Relaxed point defects in AgC4N3 (Ima2)

Each is one defect in a periodic cell, named by the atoms that it adds and removes. Nearby atoms may have rearranged, and its site needn't be the most stable one. Unless it was free, the lattice is the bulk crystal's, which may come from another functional.

C in place of one N atom (Ag8C33N23, charge -1), loosely relaxed in r2SCAN+rVV10:
64
Lattice="7.8732 0 -6.3747 7.8732 0 6.3747 0 -9.4605 -6.3747" pbc="T T T"
C 8.239 -7.546 -11.093
C 7.075 -7.839 -10.791
C 5.753 -9.05 -9.183
C 8.571 -3.337 -7.865
C 4.785 -6.192 -7.802
N 8.341 -6.615 -7.736
C 7.23 -6.316 -7.51
C 9.769 -3.582 -7.195
C 5.961 -5.892 -7.113
Ag 9.888 -7.92 -6.561
Ag 1.69 -8.154 -6.221
C 5.883 -5.158 -5.927
C 9.75 -4.162 -5.926
N 3.965 -7.894 -5.424
N 11.528 -7.509 -5.114
N 7.619 -1.754 -5.012
N 5.856 -4.561 -4.926
N 9.753 -4.615 -4.851
C 4.902 -8.114 -4.764
N 8.377 -7.651 -4.723
C 12.513 -7.86 -4.58
N 2.085 -4.418 -4.65
C 8.646 -1.488 -4.523
C 11.067 -1.531 -4.53
C 7.294 -7.973 -4.418
C 6.031 -8.368 -3.981
C 13.688 -8.254 -3.951
C 9.863 -1.211 -3.905
Ag 1.895 -6.564 -3.641
Ag 9.884 -6.103 -3.275
Ag 13.708 -3.563 -3.348
Ag 5.93 -3.355 -3.167
C 5.93 -9.028 -2.758
C 9.872 -0.604 -2.648
N 3.631 -6.475 -2.274
N 15.431 -3.122 -2.026
N 11.637 -6.407 -1.948
N 4.16 -2.997 -1.861
N 12.121 -3.001 -1.864
N 8.144 -6.467 -1.837
N 7.662 -3.043 -1.816
N 5.79 -0.235 -1.835
C 4.622 -6.219 -1.71
N 9.852 -9.333 -1.608
N 9.886 -0.143 -1.577
C 7.052 -6.231 -1.495
C 3.119 -3.269 -1.409
C 8.691 -3.273 -1.312
C 11.107 -3.243 -1.337
C 5.786 -5.902 -1.004
C 9.909 -3.526 -0.683
Ag 5.919 -1.332 -0.034
Ag 13.794 -1.12 0.109
C 5.712 -5.211 0.207
C 9.931 -4.031 0.622
N 5.699 -4.629 1.216
N 7.637 -1.682 1.333
N 4.219 -1.806 1.355
N 12.083 -1.647 1.422
C 8.638 -1.397 1.864
C 11.052 -1.378 1.901
C 9.834 -1.073 2.504
C 9.833 -0.414 3.734
N 5.879 -0.1 4.652

N in place of one Ag atom (Ag7C32N25, charge -2), loosely relaxed in r2SCAN+rVV10:
64
Lattice="7.8732 0 -6.3747 7.8732 0 6.3747 0 -9.4605 -6.3747" pbc="T T T"
N 8.269 -7.552 -10.914
C 7.188 -7.874 -10.611
C 5.933 -8.286 -10.149
C 5.878 -9.003 -8.955
N 9.913 -9.449 -8.05
N 8.245 -6.35 -8.03
C 4.739 -6.158 -7.709
C 7.172 -6.117 -7.625
C 8.306 -3.116 -7.506
N 1.487 -9.189 -7.374
C 5.927 -5.826 -7.057
C 9.596 -3.294 -7.085
Ag 9.989 -8.015 -6.463
C 9.825 -4.132 -6.008
C 5.907 -5.124 -5.847
N 8.242 -7.641 -5.123
N 10.015 -4.796 -5.063
N 11.652 -7.689 -5.015
N 3.648 -7.546 -4.991
N 7.502 -1.548 -4.928
N 5.921 -4.55 -4.831
C 7.182 -7.908 -4.711
C 4.723 -7.849 -4.648
C 11.022 -1.449 -4.612
C 12.642 -7.975 -4.466
C 8.583 -1.35 -4.536
C 5.964 -8.229 -4.122
C 9.834 -1.101 -3.976
Ag 2.052 -6.254 -3.426
Ag 9.955 -5.979 -3.292
Ag 13.875 -3.503 -3.266
Ag 5.481 -3.396 -3.083
C 5.985 -8.865 -2.884
C 9.885 -0.475 -2.734
C 2.344 -1.554 -2.385
N 8.12 -6.37 -2.083
N 11.973 -2.995 -2.09
N 3.629 -6.594 -1.852
N 11.62 -6.433 -1.885
N 7.519 -2.9 -1.941
N 6.001 -9.356 -1.827
N 1.883 -0.556 -1.7
C 7.102 -6.169 -1.55
N 3.972 -3.288 -1.649
C 10.966 -3.253 -1.559
C 2.84 -2.765 -1.585
N 5.873 -0.115 -1.565
C 8.55 -3.201 -1.478
N 15.087 -2.9 -1.534
C 4.668 -6.252 -1.438
C 5.901 -5.898 -0.887
C 9.772 -3.554 -0.905
Ag 13.825 -1.253 -0.189
Ag 6.029 -1.437 0.122
C 5.934 -5.211 0.324
C 9.798 -4.179 0.344
N 12.109 -1.738 1.016
N 4.173 -1.752 1.293
N 5.991 -4.664 1.352
N 9.821 -4.667 1.402
N 7.745 -1.712 1.453
C 11.164 -1.612 1.699
C 8.814 -1.622 1.935
C 10.061 -1.519 2.524

N in place of one Ag atom (Ag7C32N25, charge -1, atomic moments summing to 0.7 μB), loosely relaxed in r2SCAN+rVV10:
64
Lattice="7.8732 0 -6.3747 7.8732 0 6.3747 0 -9.4605 -6.3747" pbc="T T T"
N 8.277 -7.605 -10.846
C 7.187 -7.917 -10.568
C 5.917 -8.32 -10.137
C 5.836 -9.046 -8.951
N 9.919 -9.406 -8.06
N 8.252 -6.364 -7.985
C 4.721 -6.178 -7.759
C 7.161 -6.147 -7.622
C 8.31 -3.166 -7.608
C 9.62 -3.353 -7.195
C 5.9 -5.861 -7.083
Ag 9.972 -8.008 -6.456
C 9.86 -4.193 -6.112
C 5.839 -5.197 -5.857
N 8.256 -7.634 -5.075
N 10.01 -4.829 -5.145
N 11.658 -7.694 -5.028
N 3.645 -7.579 -4.986
N 7.555 -1.646 -4.989
N 5.813 -4.662 -4.821
C 7.19 -7.911 -4.685
C 4.722 -7.88 -4.642
C 11.028 -1.461 -4.584
C 12.637 -7.989 -4.464
C 8.603 -1.393 -4.54
C 5.966 -8.254 -4.119
C 9.836 -1.109 -3.96
Ag 2.079 -6.288 -3.511
Ag 9.94 -6.002 -3.359
Ag 13.691 -3.514 -3.279
Ag 5.531 -3.385 -3.128
C 5.989 -8.916 -2.895
C 9.88 -0.454 -2.732
C 2.358 -1.488 -2.371
N 8.143 -6.383 -2.089
N 11.931 -2.971 -2.021
N 6.008 -9.44 -1.854
N 3.634 -6.457 -1.872
N 11.602 -6.437 -1.941
N 7.43 -2.933 -1.894
N 4.004 -3.044 -1.659
N 1.999 -0.44 -1.674
N 15.091 -2.955 -1.608
C 2.784 -2.687 -1.581
N 5.817 -0.175 -1.569
C 7.13 -6.179 -1.549
C 8.479 -3.202 -1.451
C 10.908 -3.225 -1.518
C 4.694 -6.208 -1.445
N 9.52 -8.992 -1.063
C 5.934 -5.903 -0.881
C 9.708 -3.525 -0.877
Ag 13.836 -1.212 -0.171
Ag 6.048 -1.359 0.205
C 5.973 -5.238 0.343
C 9.746 -4.144 0.377
N 12.211 -1.767 1.156
N 4.174 -1.773 1.316
N 5.993 -4.687 1.37
N 9.796 -4.615 1.442
N 7.787 -1.677 1.456
C 11.22 -1.586 1.758
C 8.847 -1.586 1.949
C 10.093 -1.462 2.542

N in place of one C atom (Ag8C31N25, charge +1), loosely relaxed in r2SCAN+rVV10:
64
Lattice="7.8732 0 -6.3747 7.8732 0 6.3747 0 -9.4605 -6.3747" pbc="T T T"
C 7.111 -7.962 -10.88
C 5.885 -8.293 -10.302
C 5.865 -8.987 -9.09
N 9.825 -9.353 -8.157
N 8.168 -6.408 -8.204
C 4.688 -6.202 -7.755
N 8.639 -3.172 -7.798
C 7.12 -6.176 -7.741
C 5.896 -5.876 -7.14
Ag 9.877 -8.164 -6.414
Ag 1.957 -8.114 -6.361
C 9.767 -4.242 -6.038
C 5.889 -5.216 -5.911
N 7.603 -1.817 -5.121
N 0.279 -7.683 -4.956
N 3.679 -7.689 -5.016
N 8.186 -7.665 -5.042
N 11.526 -7.642 -5.005
N 9.816 -4.801 -5.021
N 5.905 -4.672 -4.881
C 4.72 -7.967 -4.567
C 7.153 -7.954 -4.579
C 8.614 -1.504 -4.623
C 11.027 -1.513 -4.593
C 12.554 -7.94 -4.534
C 5.942 -8.301 -3.981
C 9.818 -1.154 -4.012
Ag 13.197 -3.6 -3.417
Ag 2.008 -6.19 -3.261
Ag 9.906 -6.065 -3.32
Ag 6.009 -3.408 -3.2
C 5.946 -8.986 -2.764
C 9.815 -0.457 -2.8
N 3.708 -6.537 -1.853
N 8.248 -6.547 -1.913
N 11.535 -6.469 -1.871
N 4.188 -2.983 -1.934
N 7.616 -2.911 -1.806
N 15.507 -2.834 -1.821
N 9.819 -9.417 -1.657
N 12.119 -2.891 -1.744
N 5.852 -0.09 -1.695
C 7.206 -6.286 -1.454
C 3.133 -3.227 -1.51
C 4.763 -6.284 -1.421
C 8.647 -3.169 -1.32
C 11.071 -3.163 -1.291
C 1.922 -3.55 -0.881
C 5.994 -5.967 -0.844
C 9.858 -3.488 -0.702
Ag 13.707 -1.221 0.025
Ag 5.951 -1.249 0.055
C 6.007 -5.313 0.387
C 9.857 -4.208 0.496
N 5.99 -4.787 1.427
N 4.189 -1.857 1.354
N 12.075 -1.739 1.397
N 9.865 -4.786 1.507
N 7.549 -1.812 1.458
C 8.595 -1.512 1.883
C 11.033 -1.476 1.851
C 9.817 -1.164 2.459
C 9.823 -0.48 3.677
N 5.939 -0.072 4.639

N in place of one C atom (Ag8C31N25, charge -1), loosely relaxed in r2SCAN+rVV10:
64
Lattice="7.8732 0 -6.3747 7.8732 0 6.3747 0 -9.4605 -6.3747" pbc="T T T"
C 7.183 -7.974 -10.889
C 6.031 -8.254 -10.155
C 6.103 -8.821 -8.878
N 8.382 -5.978 -8.46
C 7.307 -5.921 -8
C 4.851 -6.177 -7.918
N 6.119 -9.265 -7.797
N 11.423 -6.702 -7.776
C 6.073 -5.807 -7.357
C 8.319 -2.979 -7.25
Ag 1.919 -8.222 -6.529
N 9.334 -3.194 -6.505
Ag 9.94 -7.928 -6.416
C 6.056 -5.247 -6.081
C 9.526 -4.161 -5.677
N 3.683 -7.742 -5.289
N 8.117 -7.735 -5.186
N 0.277 -7.745 -5.126
N 6.018 -4.787 -5.011
N 9.841 -4.972 -4.891
N 11.557 -7.931 -4.756
C 4.681 -7.999 -4.742
C 7.094 -8.003 -4.691
N 7.301 -1.603 -4.744
C 10.851 -1.454 -4.489
C 8.398 -1.403 -4.385
C 12.641 -8.076 -4.343
C 5.873 -8.295 -4.081
C 9.653 -1.14 -3.844
Ag 5.89 -3.516 -3.339
Ag 9.827 -6.264 -3.164
Ag 13.955 -3.294 -3.222
Ag 2.309 -4.881 -2.861
C 5.844 -8.869 -2.811
C 9.726 -0.565 -2.571
C 3.645 -3.506 -2.135
N 7.646 -3.139 -1.978
N 9.76 -9.398 -1.916
N 8.041 -6.58 -1.901
N 11.663 -6.469 -1.932
N 12.108 -2.91 -1.937
N 5.819 -9.312 -1.732
N 4.472 -2.816 -1.661
N 15.31 -2.626 -1.578
C 8.684 -3.401 -1.513
C 11.098 -3.287 -1.486
N 9.805 -0.131 -1.491
C 7.054 -6.302 -1.341
C 4.633 -6.388 -1.082
C 9.902 -3.717 -0.915
C 5.89 -5.977 -0.646
Ag 5.674 -1.615 -0.135
Ag 13.694 -1.255 -0.113
C 9.915 -4.428 0.287
C 5.976 -5.258 0.548
N 7.503 -1.869 1.19
N 11.994 -1.902 1.206
N 9.903 -5.02 1.293
N 4.03 -1.695 1.441
N 6.049 -4.689 1.562
C 8.537 -1.585 1.656
C 10.963 -1.604 1.668
C 9.751 -1.25 2.259
C 9.757 -0.538 3.459
